Relaxed structures: P4/mmm TaRu(110) on Fm-3m Cu(111)

3 cells of TaRu(110) on 8 of Cu(111), with [1-10] along [1-21]; the film is strained by +1.6% and −0.4% in the plane and −0.6% along its normal. The learned potential PET-MAD placed the film on the substrate, for up to three pairs of terminations. DFT then relaxed up to 6 Å on each side of the interface, with the rest of the substrate held and the rest of the film rigid, and the same atoms of each slab alone.

The interface (48 Cu, 18 Ru and 18 Ta atoms), relaxed in r2SCAN+rVV10:
84
Lattice="0 4.3716 0 -10.0957 0 0 0 0 38.4" pbc="T T F"
Cu -8.833 0.724 7.626
Cu -6.309 0.724 7.626
Cu -3.785 0.724 7.626
Cu -1.261 0.724 7.626
Cu -7.571 2.909 7.626
Cu -5.047 2.909 7.626
Cu -2.523 2.909 7.626
Cu 0.001 2.909 7.626
Cu -7.572 1.452 9.654
Cu -5.048 1.452 9.654
Cu -2.524 1.452 9.654
Cu 0 1.452 9.654
Cu -8.834 3.638 9.654
Cu -6.31 3.638 9.654
Cu -3.786 3.638 9.654
Cu -1.262 3.638 9.654
Cu -10.091 0.002 11.686
Cu -7.567 0.002 11.686
Cu -5.043 0.002 11.686
Cu -2.519 0.002 11.686
Cu -8.829 2.188 11.686
Cu -6.305 2.188 11.686
Cu -3.781 2.188 11.686
Cu -1.257 2.188 11.686
Cu -8.818 0.733 13.744
Cu -3.795 0.732 13.744
Cu -1.259 0.749 13.716
Cu -10.086 2.935 13.708
Cu -2.527 2.935 13.709
Cu -6.307 0.706 13.759
Cu -7.562 2.906 13.776
Cu -5.052 2.906 13.776
Cu -2.517 1.516 15.737
Cu -0.004 1.518 15.737
Cu -1.259 3.694 15.738
Cu -7.547 1.4 15.831
Cu -5.07 1.398 15.831
Cu -8.835 3.652 15.806
Cu -3.782 3.65 15.808
Cu -6.309 3.576 15.915
Cu -2.493 0.148 17.765
Cu -0.028 0.154 17.766
Cu -3.824 2.143 17.789
Cu -8.796 2.152 17.789
Cu -1.263 2.37 17.85
Cu -6.311 2.015 18.046
Cu -7.594 4.242 17.99
Cu -5.027 4.236 17.992
Ta -9.667 3.307 19.935
Ta -2.98 3.311 19.934
Ru -1.276 1.098 20.112
Ru -8.068 1.187 20.169
Ru -4.58 1.19 20.17
Ta -6.323 3.392 20.368
Ta -9.731 1.143 22.147
Ta -2.917 1.145 22.147
Ru -1.276 3.319 22.212
Ru -8.282 3.35 22.249
Ru -4.366 3.352 22.249
Ta -6.324 1.182 22.357
Ta -6.325 3.354 24.197
Ru -8.235 1.157 24.37
Ru -4.415 1.158 24.37
Ru -1.277 1.151 24.356
Ta -9.728 3.338 24.403
Ta -2.921 3.339 24.404
Ta -9.689 1.156 26.512
Ta -6.323 1.156 26.512
Ta -2.958 1.156 26.512
Ru -8.007 3.343 26.51
Ru -4.641 3.343 26.51
Ru -1.276 3.343 26.51
Ru -8.013 1.156 28.617
Ru -4.648 1.156 28.617
Ru -1.282 1.156 28.617
Ta -9.689 3.342 28.727
Ta -6.324 3.342 28.727
Ta -2.958 3.342 28.727
Ru -7.996 3.342 30.683
Ru -4.631 3.342 30.683
Ru -1.266 3.342 30.683
Ta -9.682 1.158 30.861
Ta -6.317 1.158 30.861
Ta -2.951 1.158 30.861

The strained slab of P4/mmm TaRu(110) alone (18 Ru and 18 Ta atoms), relaxed in r2SCAN+rVV10:
36
Lattice="0 4.3716 0 -10.0957 0 0 0 0 24" pbc="T T F"
Ta -9.695 3.316 6.51
Ta -2.983 3.316 6.51
Ru -1.284 1.13 6.735
Ru -8.103 1.129 6.819
Ru -4.562 1.129 6.82
Ta -6.339 3.317 7.043
Ta -9.746 1.13 8.72
Ta -2.92 1.13 8.72
Ru -8.331 3.316 8.84
Ru -4.335 3.316 8.841
Ru -1.285 3.316 8.777
Ta -6.333 1.13 8.939
Ta -6.334 3.316 10.786
Ru -1.286 1.13 10.945
Ru -8.244 1.13 10.962
Ru -4.423 1.13 10.962
Ta -9.742 3.316 10.998
Ta -2.926 3.316 10.999
Ta -9.698 1.129 13.101
Ta -6.333 1.129 13.101
Ta -2.967 1.129 13.101
Ru -8.016 3.316 13.099
Ru -4.651 3.316 13.099
Ru -1.286 3.316 13.099
Ru -8.022 1.129 15.206
Ru -4.657 1.129 15.206
Ru -1.292 1.129 15.206
Ta -9.698 3.315 15.315
Ta -6.333 3.315 15.315
Ta -2.968 3.315 15.315
Ru -8.006 3.315 17.271
Ru -4.64 3.315 17.271
Ru -1.275 3.315 17.271
Ta -9.691 1.131 17.45
Ta -6.326 1.131 17.45
Ta -2.961 1.131 17.45
